Relaxed structures from a DFT study of these cases:
- H2O adsorbed on a full inhibitor layer of acetylacetone (enol) (bound by Hacac → C5H7O2* + ½ H2; 3.3 per nm²) on bare Mo(110)
- the reaction C5H7O2* + H2O → Hacac + OH* at a full inhibitor layer of acetylacetone (enol) (bound by Hacac → C5H7O2* + ½ H2; 3.3 per nm²) on bare Mo(110)

They can include metastable forms and reference structures, such as a clean host or a free molecule. Learned potentials proposed many of the starting structures, and made any amorphous part.

A slab (C25H37Mo88O11), relaxed in r2SCAN+rVV10 with the first 44 atoms held:
161
Lattice="12.9631 0 0 -6.1003 11.8623 0 0 0 27.5" pbc="T T F"
Mo 6.482 0 6
Mo 9.15 0.539 6
Mo 11.819 1.078 6
Mo 1.525 1.618 6
Mo 4.194 2.157 6
Mo 6.863 2.696 6
Mo 9.532 3.235 6
Mo -0.762 3.774 6
Mo 1.906 4.314 6
Mo 4.575 4.853 6
Mo 7.244 5.392 6
Mo -3.05 5.931 6
Mo -0.381 6.47 6
Mo 2.288 7.01 6
Mo 4.957 7.549 6
Mo 7.625 8.088 6
Mo -2.669 8.627 6
Mo 0 9.166 6
Mo 2.669 9.706 6
Mo 5.338 10.245 6
Mo -4.957 10.784 6
Mo -2.288 11.323 6
Mo 0 0 8.223
Mo 2.669 0.539 8.223
Mo 5.338 1.078 8.223
Mo 8.007 1.618 8.223
Mo 10.676 2.157 8.223
Mo 0.381 2.696 8.223
Mo 3.05 3.235 8.223
Mo 5.719 3.774 8.223
Mo 8.388 4.314 8.223
Mo -1.906 4.853 8.223
Mo 0.763 5.392 8.223
Mo 3.431 5.931 8.223
Mo 6.1 6.47 8.223
Mo 8.769 7.01 8.223
Mo -1.525 7.549 8.223
Mo 1.144 8.088 8.223
Mo 3.813 8.627 8.223
Mo 6.482 9.166 8.223
Mo -3.813 9.706 8.223
Mo -1.144 10.245 8.223
Mo 1.525 10.784 8.223
Mo 4.194 11.323 8.223
Mo 9.157 0.516 10.445
Mo 1.551 1.6 10.443
Mo 6.87 2.677 10.408
Mo -0.761 3.775 10.443
Mo 1.895 4.332 10.376
Mo 7.257 5.39 10.441
Mo 7.639 8.073 10.376
Mo -2.686 8.64 10.391
Mo -2.284 11.308 10.439
Mo 11.81 1.089 10.455
Mo 4.218 2.146 10.484
Mo 9.53 3.267 10.468
Mo 4.584 4.86 10.5
Mo -3.037 5.937 10.489
Mo -0.385 6.479 10.497
Mo 2.277 7.03 10.509
Mo 4.962 7.554 10.457
Mo -0.008 9.168 10.484
Mo 2.67 9.703 10.517
Mo 5.356 10.248 10.465
Mo -4.962 10.791 10.484
Mo 0.384 11.838 10.473
Mo 12.893 0.098 12.614
Mo 5.24 1.092 12.61
Mo 7.999 1.627 12.597
Mo 0.485 2.747 12.56
Mo 2.976 3.238 12.615
Mo 8.358 4.29 12.632
Mo 0.743 5.414 12.65
Mo 3.514 5.835 12.611
Mo 6.164 6.546 12.63
Mo 8.801 6.95 12.619
Mo -1.595 7.709 12.608
Mo 3.811 8.672 12.637
Mo 6.477 9.068 12.604
Mo -3.85 9.744 12.578
Mo 2.621 0.553 12.687
Mo 10.687 2.188 12.653
Mo 5.89 3.753 12.713
Mo 1.144 8.052 12.728
Mo -1.135 10.273 12.668
Mo 1.46 10.791 12.67
Mo 4.187 11.325 12.698
Mo -1.705 4.805 12.826
O 8.683 0.037 14.137
O 9.628 5.525 14.057
O 5.214 2.42 14.244
O 4.893 6.371 14.223
O 5.706 11.237 14.243
O 1.358 0.287 14.345
O 0.772 6.562 14.318
O 2.609 8.413 14.384
O 11.207 3.299 14.476
C 3.814 4.303 14.48
C 5.16 4.992 14.501
C 7.639 9.776 14.472
O 0.252 10.16 14.545
C -4.301 10.841 14.52
C 9.013 2.391 14.572
C 3.914 2.84 14.619
C -0.509 5.982 14.641
C -2.97 6.789 14.609
C 6.169 9.972 14.601
C 8.129 1.236 14.675
C -1.53 7.073 14.667
C 10.436 2.196 14.791
O 0.659 2.713 14.786
H -0.308 2.913 14.942
H 0.853 1.774 14.991
H 8.572 3.309 14.992
H 3.062 4.746 15.145
H 7.936 8.921 15.066
H -1.298 7.851 15.405
H -2.451 11.352 15.392
H 6.289 0.583 15.553
H 8.097 7.04 15.641
H -2.899 9.682 15.602
C -3.29 10.697 15.606
H 6.869 5.424 15.741
C 2.411 8.327 15.665
C 7.224 1.051 15.841
C 5.935 4.864 15.796
C 9.169 7.052 15.847
H 4.47 9.606 15.848
C 0.423 9.871 15.799
H 11.929 1.128 15.949
H 3.391 1.194 15.932
C 3.479 2.274 15.942
C 5.555 9.501 15.886
C 10.883 1.428 15.999
H 6.175 3.821 15.992
H 0.47 4.602 16.02
C -0.354 5.313 15.997
H 4.141 7.115 15.995
H 10.294 0.518 16.105
H 5.807 8.459 16.08
H 2.519 2.694 16.236
H 6.992 2.019 16.281
H -1.272 4.801 16.29
H -3.536 7.998 16.317
C 1.434 9.062 16.312
H 2.615 6.426 16.533
C 3.2 7.352 16.473
H 7.723 0.437 16.602
H 5.343 5.247 16.638
H 9.382 6.254 16.57
H -3.697 10.926 16.603
H -1.013 11.299 16.582
H 4.221 2.551 16.702
H -0.149 6.104 16.731
H 5.922 10.114 16.72
C -0.543 10.36 16.846
H 10.732 2.049 16.893
H -1.328 9.622 17.026
H 1.397 8.916 17.384
H 3.357 7.716 17.489
H -0.007 10.494 17.785

A slab (C25H37Mo88O11), relaxed in r2SCAN+rVV10 with the first 44 atoms held:
161
Lattice="12.9631 0 0 -6.1003 11.8623 0 0 0 27.5" pbc="T T F"
Mo 6.482 0 6
Mo 9.15 0.539 6
Mo 11.819 1.078 6
Mo 1.525 1.618 6
Mo 4.194 2.157 6
Mo 6.863 2.696 6
Mo 9.532 3.235 6
Mo -0.762 3.774 6
Mo 1.906 4.314 6
Mo 4.575 4.853 6
Mo 7.244 5.392 6
Mo -3.05 5.931 6
Mo -0.381 6.47 6
Mo 2.288 7.01 6
Mo 4.957 7.549 6
Mo 7.625 8.088 6
Mo -2.669 8.627 6
Mo 0 9.166 6
Mo 2.669 9.706 6
Mo 5.338 10.245 6
Mo -4.957 10.784 6
Mo -2.288 11.323 6
Mo 0 0 8.223
Mo 2.669 0.539 8.223
Mo 5.338 1.078 8.223
Mo 8.007 1.618 8.223
Mo 10.676 2.157 8.223
Mo 0.381 2.696 8.223
Mo 3.05 3.235 8.223
Mo 5.719 3.774 8.223
Mo 8.388 4.314 8.223
Mo -1.906 4.853 8.223
Mo 0.763 5.392 8.223
Mo 3.431 5.931 8.223
Mo 6.1 6.47 8.223
Mo 8.769 7.01 8.223
Mo -1.525 7.549 8.223
Mo 1.144 8.088 8.223
Mo 3.813 8.627 8.223
Mo 6.482 9.166 8.223
Mo -3.813 9.706 8.223
Mo -1.144 10.245 8.223
Mo 1.525 10.784 8.223
Mo 4.194 11.323 8.223
Mo 9.147 0.518 10.414
Mo 11.807 1.066 10.424
Mo 6.868 2.675 10.414
Mo 9.524 3.274 10.442
Mo -0.751 3.769 10.435
Mo 1.895 4.331 10.377
Mo 7.257 5.388 10.443
Mo 7.653 8.074 10.389
Mo -2.689 8.656 10.408
Mo -2.292 11.32 10.449
Mo 1.542 1.6 10.466
Mo 4.207 2.143 10.502
Mo 4.585 4.853 10.507
Mo -3.03 5.95 10.476
Mo -0.38 6.491 10.486
Mo 2.283 7.029 10.514
Mo 4.962 7.542 10.454
Mo -0.009 9.177 10.495
Mo 2.672 9.697 10.52
Mo 5.356 10.232 10.458
Mo -4.957 10.798 10.506
Mo 0.391 11.85 10.469
Mo 12.879 0.093 12.613
Mo 5.251 1.106 12.606
Mo 8.048 1.631 12.626
Mo 10.686 2.134 12.561
Mo 0.395 2.788 12.568
Mo 2.903 3.245 12.639
Mo 8.377 4.298 12.615
Mo 3.523 5.829 12.617
Mo 6.171 6.535 12.646
Mo 8.826 6.938 12.612
Mo -1.589 7.695 12.635
Mo 6.484 9.051 12.587
Mo -1.154 10.29 12.65
Mo 1.496 10.844 12.631
Mo 5.908 3.762 12.731
Mo 0.771 5.433 12.653
Mo 1.14 8.055 12.741
Mo 3.816 8.663 12.667
Mo -3.826 9.773 12.651
Mo 4.178 11.315 12.673
Mo 2.583 0.561 12.78
Mo -1.686 4.847 12.765
O 9.677 5.462 14.08
O 8.769 0.053 14.161
O 5.203 2.436 14.235
O -1.388 3.18 14.155
O 4.869 6.385 14.237
O 5.648 11.202 14.22
O 1.225 0.334 14.338
O 0.813 6.531 14.34
O 0.32 10.078 14.301
O 2.584 8.478 14.415
C 7.598 9.785 14.413
C 3.779 4.307 14.499
C 5.127 5 14.511
C 9.289 2.404 14.56
C 3.893 2.842 14.589
C -0.47 5.931 14.604
C -2.919 6.751 14.584
C 6.09 9.926 14.554
C 8.354 1.286 14.717
C 10.733 2.175 14.687
C -1.48 7.02 14.69
C -4.469 10.931 14.73
H 8.879 3.337 14.972
H 7.903 8.932 15.009
H 3.038 4.732 15.187
H -1.248 7.757 15.464
H 6.554 0.594 15.629
H 8.136 7.071 15.579
C 0.261 9.81 15.58
H -1.836 9.865 15.636
H 3.651 1.097 15.739
H -0.621 1.233 15.739
H 0.386 4.281 15.741
C 2.31 8.396 15.688
C 3.418 2.154 15.829
C 5.894 4.875 15.813
H 6.855 5.388 15.751
C 9.208 7.097 15.79
C 7.44 1.17 15.885
C 11.298 1.504 15.893
C -0.336 5.093 15.862
C 5.528 9.465 15.865
H 4.442 9.571 15.861
H 2.342 2.259 15.969
H 6.079 3.829 16.045
H 10.727 0.607 16.128
H -1.296 4.657 16.139
H 4.011 7.162 16.063
H 5.781 8.423 16.056
H 7.116 2.162 16.194
H -3.485 8.081 16.166
C 1.227 9.073 16.248
C -0.998 10.23 16.24
C -4.085 10.938 16.196
H -1.081 11.321 16.241
H -3.244 11.572 16.441
C 3.088 7.455 16.548
H 5.313 5.313 16.636
H 9.418 6.366 16.581
H -3.884 9.937 16.568
H 7.957 0.698 16.73
H 11.225 2.19 16.747
H 3.941 2.547 16.711
H -0.004 5.75 16.676
H 2.484 6.551 16.691
H 5.933 10.08 16.682
H -4.952 11.328 16.745
H 1.043 8.89 17.3
H -1.082 9.863 17.261
H 2.692 10.47 17.317
H 3.284 7.885 17.533
H 4.08 10.816 17.831
O 3.151 10.856 18.075

A slab (C25H35Mo88O10), relaxed in r2SCAN+rVV10 with the first 44 atoms held:
158
Lattice="12.9631 0 0 -6.1003 11.8623 0 0 0 27.5" pbc="T T F"
Mo 6.482 0 6
Mo 9.15 0.539 6
Mo 11.819 1.078 6
Mo 1.525 1.618 6
Mo 4.194 2.157 6
Mo 6.863 2.696 6
Mo 9.532 3.235 6
Mo -0.762 3.774 6
Mo 1.906 4.314 6
Mo 4.575 4.853 6
Mo 7.244 5.392 6
Mo -3.05 5.931 6
Mo -0.381 6.47 6
Mo 2.288 7.01 6
Mo 4.957 7.549 6
Mo 7.625 8.088 6
Mo -2.669 8.627 6
Mo 0 9.166 6
Mo 2.669 9.706 6
Mo 5.338 10.245 6
Mo -4.957 10.784 6
Mo -2.288 11.323 6
Mo 0 0 8.223
Mo 2.669 0.539 8.223
Mo 5.338 1.078 8.223
Mo 8.007 1.618 8.223
Mo 10.676 2.157 8.223
Mo 0.381 2.696 8.223
Mo 3.05 3.235 8.223
Mo 5.719 3.774 8.223
Mo 8.388 4.314 8.223
Mo -1.906 4.853 8.223
Mo 0.763 5.392 8.223
Mo 3.431 5.931 8.223
Mo 6.1 6.47 8.223
Mo 8.769 7.01 8.223
Mo -1.525 7.549 8.223
Mo 1.144 8.088 8.223
Mo 3.813 8.627 8.223
Mo 6.482 9.166 8.223
Mo -3.813 9.706 8.223
Mo -1.144 10.245 8.223
Mo 1.525 10.784 8.223
Mo 4.194 11.323 8.223
Mo 9.147 0.518 10.415
Mo 11.808 1.067 10.423
Mo 6.868 2.675 10.413
Mo 9.523 3.274 10.442
Mo -0.751 3.769 10.435
Mo 1.895 4.33 10.377
Mo 7.256 5.388 10.446
Mo 7.654 8.075 10.387
Mo -2.689 8.656 10.408
Mo 1.542 1.599 10.465
Mo 4.208 2.144 10.5
Mo 4.585 4.853 10.508
Mo -3.03 5.949 10.475
Mo -0.381 6.489 10.484
Mo 2.283 7.029 10.514
Mo 4.961 7.542 10.455
Mo -0.009 9.176 10.495
Mo 2.672 9.696 10.519
Mo 5.356 10.232 10.458
Mo -4.957 10.797 10.507
Mo -2.293 11.318 10.451
Mo 0.39 11.849 10.47
Mo 12.884 0.095 12.612
Mo 5.252 1.105 12.604
Mo 8.048 1.633 12.628
Mo 10.687 2.134 12.561
Mo 0.394 2.789 12.569
Mo 2.904 3.242 12.639
Mo 8.376 4.299 12.614
Mo 3.525 5.826 12.621
Mo 6.17 6.542 12.644
Mo 8.828 6.94 12.612
Mo -1.586 7.692 12.633
Mo 6.48 9.047 12.589
Mo 1.495 10.842 12.631
Mo 5.908 3.758 12.736
Mo 0.772 5.432 12.652
Mo 1.142 8.052 12.736
Mo 3.817 8.663 12.667
Mo -3.828 9.771 12.656
Mo -1.154 10.287 12.654
Mo 4.179 11.315 12.667
Mo 2.585 0.568 12.773
Mo -1.687 4.848 12.764
O 8.773 0.049 14.149
O 9.678 5.461 14.081
O 5.212 2.423 14.242
O -1.386 3.18 14.154
O 4.874 6.367 14.24
O 5.647 11.213 14.213
O 1.234 0.319 14.337
O 0.815 6.531 14.34
O 0.313 10.102 14.308
O 2.574 8.49 14.409
C 7.582 9.776 14.416
C 3.781 4.29 14.505
C 5.13 4.983 14.516
C 9.294 2.397 14.564
C 3.899 2.826 14.588
C -0.469 5.933 14.603
C -2.918 6.752 14.582
C 6.073 9.935 14.556
C 8.359 1.278 14.716
C 10.738 2.17 14.686
C -1.479 7.022 14.689
C -4.474 10.912 14.735
H 8.884 3.33 14.977
H 7.876 8.921 15.014
H 3.04 4.713 15.194
H -1.247 7.759 15.464
H 6.535 0.624 15.621
H 8.138 7.065 15.58
C 0.262 9.827 15.585
H -1.835 9.889 15.641
H 3.636 1.069 15.718
H -0.605 1.242 15.734
H 0.386 4.282 15.741
C 2.31 8.417 15.684
C 3.417 2.129 15.82
C 5.898 4.857 15.816
H 6.86 5.368 15.753
C 9.21 7.098 15.788
C 7.454 1.14 15.89
C 11.311 1.502 15.89
C -0.336 5.094 15.861
C 5.506 9.495 15.874
H 4.423 9.627 15.881
H 2.342 2.245 15.962
H 6.081 3.809 16.047
H 4.008 7.173 16.039
H 10.756 0.595 16.128
H -1.297 4.659 16.137
H 5.741 8.449 16.068
H -3.488 8.086 16.158
C 1.235 9.097 16.249
C -4.097 10.922 16.203
H 7.189 2.125 16.27
C -0.996 10.237 16.253
H -1.076 11.328 16.28
H -3.252 11.551 16.448
C 3.089 7.467 16.533
H 5.318 5.296 16.64
H 9.426 6.371 16.581
H -3.904 9.92 16.579
H 7.957 0.581 16.691
H 11.237 2.19 16.744
H 3.946 2.506 16.706
H -0.004 5.751 16.676
H 2.481 6.565 16.671
H 5.921 10.108 16.684
H -4.964 11.319 16.746
H 1.069 8.933 17.307
H -1.085 9.846 17.266
H 3.297 7.886 17.519

A slab (C20H29Mo88O9), relaxed in r2SCAN+rVV10 with the first 44 atoms held:
146
Lattice="12.9631 0 0 -6.1003 11.8623 0 0 0 27.5" pbc="T T F"
Mo 6.482 0 6
Mo 9.15 0.539 6
Mo 11.819 1.078 6
Mo 1.525 1.618 6
Mo 4.194 2.157 6
Mo 6.863 2.696 6
Mo 9.532 3.235 6
Mo -0.762 3.774 6
Mo 1.906 4.314 6
Mo 4.575 4.853 6
Mo 7.244 5.392 6
Mo -3.05 5.931 6
Mo -0.381 6.47 6
Mo 2.288 7.01 6
Mo 4.957 7.549 6
Mo 7.625 8.088 6
Mo -2.669 8.627 6
Mo 0 9.166 6
Mo 2.669 9.706 6
Mo 5.338 10.245 6
Mo -4.957 10.784 6
Mo -2.288 11.323 6
Mo 0 0 8.223
Mo 2.669 0.539 8.223
Mo 5.338 1.078 8.223
Mo 8.007 1.618 8.223
Mo 10.676 2.157 8.223
Mo 0.381 2.696 8.223
Mo 3.05 3.235 8.223
Mo 5.719 3.774 8.223
Mo 8.388 4.314 8.223
Mo -1.906 4.853 8.223
Mo 0.763 5.392 8.223
Mo 3.431 5.931 8.223
Mo 6.1 6.47 8.223
Mo 8.769 7.01 8.223
Mo -1.525 7.549 8.223
Mo 1.144 8.088 8.223
Mo 3.813 8.627 8.223
Mo 6.482 9.166 8.223
Mo -3.813 9.706 8.223
Mo -1.144 10.245 8.223
Mo 1.525 10.784 8.223
Mo 4.194 11.323 8.223
Mo 9.141 0.523 10.422
Mo 11.805 1.064 10.426
Mo 6.859 2.703 10.423
Mo 1.923 4.301 10.424
Mo 4.588 4.858 10.443
Mo 7.26 5.397 10.449
Mo 4.976 7.559 10.432
Mo 7.648 8.08 10.405
Mo -2.692 8.653 10.408
Mo 6.502 0.001 10.482
Mo 1.521 1.605 10.46
Mo 4.189 2.128 10.481
Mo 9.523 3.269 10.458
Mo -0.749 3.763 10.457
Mo -3.036 5.945 10.485
Mo -0.38 6.475 10.497
Mo 2.279 7.026 10.491
Mo -0.005 9.173 10.494
Mo 2.672 9.7 10.507
Mo 5.348 10.228 10.485
Mo -4.957 10.797 10.505
Mo -2.275 11.331 10.459
Mo 3.018 3.307 12.528
Mo 3.535 5.891 12.529
Mo 12.871 0.084 12.582
Mo 5.289 1.209 12.639
Mo 10.685 2.143 12.578
Mo 0.415 2.754 12.551
Mo 5.765 3.787 12.563
Mo 8.366 4.298 12.631
Mo 6.128 6.473 12.579
Mo 8.819 6.942 12.624
Mo -1.126 10.216 12.593
Mo 7.987 1.638 12.653
Mo 0.776 5.398 12.677
Mo -1.625 7.704 12.655
Mo 1.157 8.042 12.72
Mo 3.825 8.588 12.678
Mo 6.508 9.018 12.664
Mo -3.848 9.806 12.659
Mo 1.497 10.832 12.664
Mo 4.162 11.317 12.668
Mo 2.656 0.483 12.84
Mo -1.678 4.824 12.787
O 9.679 5.465 14.081
O 8.733 0.074 14.19
O -1.437 3.179 14.216
O 5.649 11.189 14.185
O 1.13 0.491 14.284
O 0.808 6.546 14.327
O 4.112 1.019 14.369
O 2.58 8.513 14.37
O 0.325 10.108 14.362
C 7.656 9.901 14.479
C 9.233 2.426 14.571
C -0.469 5.936 14.611
C -2.923 6.755 14.584
C 6.163 9.97 14.62
C 8.3 1.308 14.729
C 10.673 2.19 14.717
C -1.485 7.021 14.699
C -4.453 11.129 14.69
H 4.274 0.234 14.906
H 8.825 3.365 14.973
H 8.025 9.11 15.122
H 8.113 7.059 15.542
H -1.256 7.758 15.473
H 6.5 0.584 15.604
C 2.363 8.35 15.643
C 0.317 9.762 15.623
H -1.771 9.946 15.694
H 12.26 1.213 15.764
H 0.415 4.309 15.76
H 4.109 7.137 15.805
C 9.181 7.111 15.772
C 7.341 1.223 15.865
C 11.212 1.473 15.909
C -0.314 5.114 15.877
H 4.492 9.602 15.904
C 5.581 9.559 15.941
H 10.644 0.565 16.103
H 6.952 2.218 16.089
H -3.535 8.107 16.139
C -3.987 11.266 16.127
H -1.268 4.673 16.168
H 5.891 8.549 16.209
H 2.826 0.217 16.259
C 1.296 9 16.253
H 2.623 6.407 16.406
C 3.194 7.341 16.362
C -0.923 10.142 16.357
H -3.576 10.341 16.524
H 9.393 6.395 16.576
H -0.932 11.209 16.603
H 0.02 5.784 16.681
H 5.914 10.248 16.729
H -4.871 11.518 16.725
H 7.827 0.822 16.765
H 11.128 2.133 16.783
H 1.137 8.792 17.304
H -1.052 9.584 17.284
H 3.435 7.648 17.381

A slab (C20H29Mo88O9), relaxed in r2SCAN+rVV10 with the first 44 atoms held:
146
Lattice="12.9631 0 0 -6.1003 11.8623 0 0 0 27.5" pbc="T T F"
Mo 6.482 0 6
Mo 9.15 0.539 6
Mo 11.819 1.078 6
Mo 1.525 1.618 6
Mo 4.194 2.157 6
Mo 6.863 2.696 6
Mo 9.532 3.235 6
Mo -0.762 3.774 6
Mo 1.906 4.314 6
Mo 4.575 4.853 6
Mo 7.244 5.392 6
Mo -3.05 5.931 6
Mo -0.381 6.47 6
Mo 2.288 7.01 6
Mo 4.956 7.549 6
Mo 7.625 8.088 6
Mo -2.669 8.627 6
Mo 0 9.166 6
Mo 2.669 9.706 6
Mo 5.338 10.245 6
Mo -4.956 10.784 6
Mo -2.288 11.323 6
Mo 0 0 8.223
Mo 2.669 0.539 8.223
Mo 5.338 1.078 8.223
Mo 8.007 1.618 8.223
Mo 10.676 2.157 8.223
Mo 0.381 2.696 8.223
Mo 3.05 3.235 8.223
Mo 5.719 3.774 8.223
Mo 8.388 4.314 8.223
Mo -1.906 4.853 8.223
Mo 0.763 5.392 8.223
Mo 3.431 5.931 8.223
Mo 6.1 6.47 8.223
Mo 8.769 7.01 8.223
Mo -1.525 7.549 8.223
Mo 1.144 8.088 8.223
Mo 3.813 8.627 8.223
Mo 6.482 9.166 8.223
Mo -3.813 9.706 8.223
Mo -1.144 10.245 8.223
Mo 1.525 10.784 8.223
Mo 4.194 11.323 8.223
Mo 6.508 0.015 10.434
Mo 9.138 0.504 10.437
Mo 11.809 1.059 10.434
Mo 6.859 2.692 10.434
Mo -0.743 3.764 10.449
Mo 1.928 4.339 10.415
Mo 4.59 4.835 10.435
Mo 7.253 5.398 10.448
Mo 7.645 8.082 10.391
Mo -2.699 8.641 10.388
Mo -2.268 11.333 10.44
Mo 1.54 1.618 10.472
Mo 4.196 2.144 10.472
Mo 9.522 3.262 10.456
Mo -3.037 5.94 10.482
Mo -0.383 6.48 10.491
Mo 2.285 7.018 10.505
Mo 4.949 7.556 10.474
Mo 0.004 9.184 10.481
Mo 2.651 9.708 10.524
Mo 5.345 10.24 10.483
Mo -4.96 10.793 10.497
Mo 0.395 2.781 12.547
Mo -1.158 10.328 12.528
Mo 12.906 0.083 12.616
Mo 5.295 1.141 12.62
Mo 10.7 2.135 12.56
Mo 3.067 3.313 12.608
Mo 5.807 3.829 12.56
Mo 8.386 4.284 12.629
Mo 3.504 5.848 12.648
Mo 6.173 6.47 12.56
Mo 8.836 6.929 12.639
Mo -1.613 7.745 12.648
Mo 3.871 8.595 12.637
Mo -3.846 9.8 12.613
Mo 7.986 1.616 12.652
Mo 0.752 5.426 12.666
Mo 1.034 8.117 12.742
Mo 6.555 9.021 12.661
Mo 1.49 10.797 12.75
Mo 4.172 11.254 12.712
Mo 2.598 0.535 12.756
Mo -1.694 4.854 12.785
O 3.741 1.801 14.086
O 9.684 5.496 14.088
O -1.414 3.187 14.189
O 5.71 11.126 14.2
O 8.676 0.136 14.273
O 0.781 6.578 14.312
O 3.388 7.256 14.288
O 1.256 0.406 14.356
O 1.512 9.344 14.406
C 7.743 9.848 14.531
C 9.257 2.478 14.551
C -0.493 5.979 14.609
C -2.942 6.78 14.623
C 6.265 9.923 14.64
C -4.279 11.016 14.589
C 8.279 1.409 14.733
C 10.689 2.204 14.697
C -1.504 7.069 14.709
H 8.883 3.445 14.923
H 3.591 1.799 15.039
H 8.105 9.036 15.149
C 3.073 7.129 15.549
H -1.263 7.825 15.465
H 6.393 0.836 15.572
H 8.105 6.99 15.62
H 12.27 1.196 15.724
H 0.369 4.319 15.727
C 1.651 9.167 15.696
H -2.56 11.745 15.698
C 7.227 1.508 15.788
H 6.848 2.533 15.795
H 2.913 5.034 15.767
C 9.174 7.057 15.84
H 4.524 9.43 15.776
C -3.35 10.997 15.787
C 11.227 1.472 15.88
C -0.336 5.142 15.866
H 4.549 5.647 15.943
C 5.609 9.403 15.885
H -2.854 10.028 15.858
H 10.651 0.565 16.065
H 5.907 8.371 16.08
H 0.038 10.48 16.125
H -1.295 4.719 16.166
C 3.502 5.858 16.19
C 2.348 8.097 16.239
H -3.565 8.033 16.267
H 9.414 6.302 16.6
C 0.98 10.159 16.579
H 0.029 5.796 16.669
H 1.604 11.046 16.7
H -3.911 11.179 16.713
H 7.619 1.288 16.79
H 11.157 2.119 16.764
H 5.882 10.018 16.753
H 3.359 5.88 17.269
H 2.272 7.968 17.311
H 0.793 9.738 17.567

A slab (C25H37Mo88O11, net moment 0.7 μB), relaxed in r2SCAN+rVV10 with the first 44 atoms held:
161
Lattice="12.9631 0 0 -6.1003 11.8623 0 0 0 27.5" pbc="T T F"
Mo 6.482 0 6
Mo 9.15 0.539 6
Mo 11.819 1.078 6
Mo 1.525 1.618 6
Mo 4.194 2.157 6
Mo 6.863 2.696 6
Mo 9.532 3.235 6
Mo -0.762 3.774 6
Mo 1.906 4.314 6
Mo 4.575 4.853 6
Mo 7.244 5.392 6
Mo -3.05 5.931 6
Mo -0.381 6.47 6
Mo 2.288 7.01 6
Mo 4.957 7.549 6
Mo 7.625 8.088 6
Mo -2.669 8.627 6
Mo 0 9.166 6
Mo 2.669 9.706 6
Mo 5.338 10.245 6
Mo -4.957 10.784 6
Mo -2.288 11.323 6
Mo 0 0 8.223
Mo 2.669 0.539 8.223
Mo 5.338 1.078 8.223
Mo 8.007 1.618 8.223
Mo 10.676 2.157 8.223
Mo 0.381 2.696 8.223
Mo 3.05 3.235 8.223
Mo 5.719 3.774 8.223
Mo 8.388 4.314 8.223
Mo -1.906 4.853 8.223
Mo 0.763 5.392 8.223
Mo 3.431 5.931 8.223
Mo 6.1 6.47 8.223
Mo 8.769 7.01 8.223
Mo -1.525 7.549 8.223
Mo 1.144 8.088 8.223
Mo 3.813 8.627 8.223
Mo 6.482 9.166 8.223
Mo -3.813 9.706 8.223
Mo -1.144 10.245 8.223
Mo 1.525 10.784 8.223
Mo 4.194 11.323 8.223
Mo 9.143 0.533 10.424
Mo 11.809 1.07 10.439
Mo 6.871 2.675 10.426
Mo 9.535 3.26 10.449
Mo -0.751 3.766 10.442
Mo 1.888 4.32 10.38
Mo 7.264 5.385 10.443
Mo 7.636 8.078 10.404
Mo -2.688 8.644 10.395
Mo -2.292 11.322 10.442
Mo 6.48 0.002 10.459
Mo 1.547 1.601 10.453
Mo 4.203 2.149 10.496
Mo 4.587 4.844 10.501
Mo -3.04 5.946 10.471
Mo -0.371 6.49 10.491
Mo 2.278 6.999 10.473
Mo 4.973 7.535 10.454
Mo -0.011 9.184 10.49
Mo 2.661 9.694 10.523
Mo 5.341 10.252 10.464
Mo -4.962 10.8 10.501
Mo 0.014 0.056 12.613
Mo 5.254 1.089 12.608
Mo 8.044 1.656 12.612
Mo 10.605 2.068 12.618
Mo 0.368 2.774 12.578
Mo 2.882 3.221 12.646
Mo 8.378 4.297 12.605
Mo 3.483 5.827 12.593
Mo 8.805 6.94 12.622
Mo -1.588 7.645 12.608
Mo 3.774 8.578 12.558
Mo 6.505 9.046 12.645
Mo -3.767 9.747 12.614
Mo -1.128 10.267 12.628
Mo 1.57 10.827 12.623
Mo 2.619 0.579 12.739
Mo 5.891 3.781 12.71
Mo -1.716 4.843 12.75
Mo 0.768 5.456 12.664
Mo 6.158 6.516 12.665
Mo 4.195 11.343 12.7
Mo 1.098 8.048 12.842
O 5.794 10.855 14.038
O -1.333 3.155 14.065
O 9.641 5.42 14.065
O 5.239 2.445 14.234
O 4.804 6.415 14.215
O 0.433 9.768 14.151
O 1.372 0.172 14.356
O 0.753 6.522 14.383
O 2.663 8.275 14.401
O 2.902 11.106 14.391
C 3.771 4.304 14.463
C 5.098 5.045 14.484
C 7.785 9.624 14.481
C 3.925 2.84 14.592
C -0.518 5.914 14.622
C -2.981 6.677 14.636
C -1.549 6.985 14.686
C 6.322 9.702 14.656
C -4.244 10.761 14.66
C 10.796 2.225 14.809
H 8.481 0.455 14.864
O 7.985 1.376 14.857
H 8.145 8.773 15.042
H 2.92 10.331 14.968
H 3.029 4.71 15.161
H -0.349 1.119 15.252
H -1.318 7.781 15.408
C 0.529 9.906 15.493
H -1.261 11.008 15.534
C 11.678 1.407 15.728
C 9.718 2.801 15.651
H 0.364 4.266 15.738
H 6.766 5.539 15.747
H 8.099 6.928 15.696
C 2.379 8.264 15.7
C 8.505 2.256 15.79
C 5.868 4.923 15.775
H 6.262 0.099 15.882
H 3.885 1.211 15.939
C 3.483 2.219 15.886
H 6.172 3.896 15.923
C -0.37 5.065 15.87
C 9.173 6.919 15.886
H 4.606 9.318 15.873
H 11.156 0.5 16.039
H 2.397 2.168 15.972
C 5.692 9.342 15.956
C -3.621 10.708 16.035
H -1.32 4.615 16.148
C -0.307 10.985 16.059
H 4.079 7.095 16.245
C 1.396 9.111 16.218
H -3.021 9.807 16.161
H -3.002 11.569 16.242
H 6.027 8.351 16.267
H -3.504 7.851 16.369
H 10.02 3.476 16.454
H 2.526 6.317 16.516
H 11.916 1.987 16.632
H 5.248 5.234 16.627
H 9.384 6.101 16.587
C 3.061 7.273 16.576
H 3.884 2.786 16.736
H -0.044 5.72 16.688
H 5.962 10.065 16.738
H 6.602 2.298 16.778
H -4.422 10.695 16.786
C 7.663 2.358 17.018
H -0.474 10.858 17.129
H 1.304 9.153 17.298
H 7.868 3.272 17.575
H 3.049 7.601 17.617
H 7.889 1.507 17.671
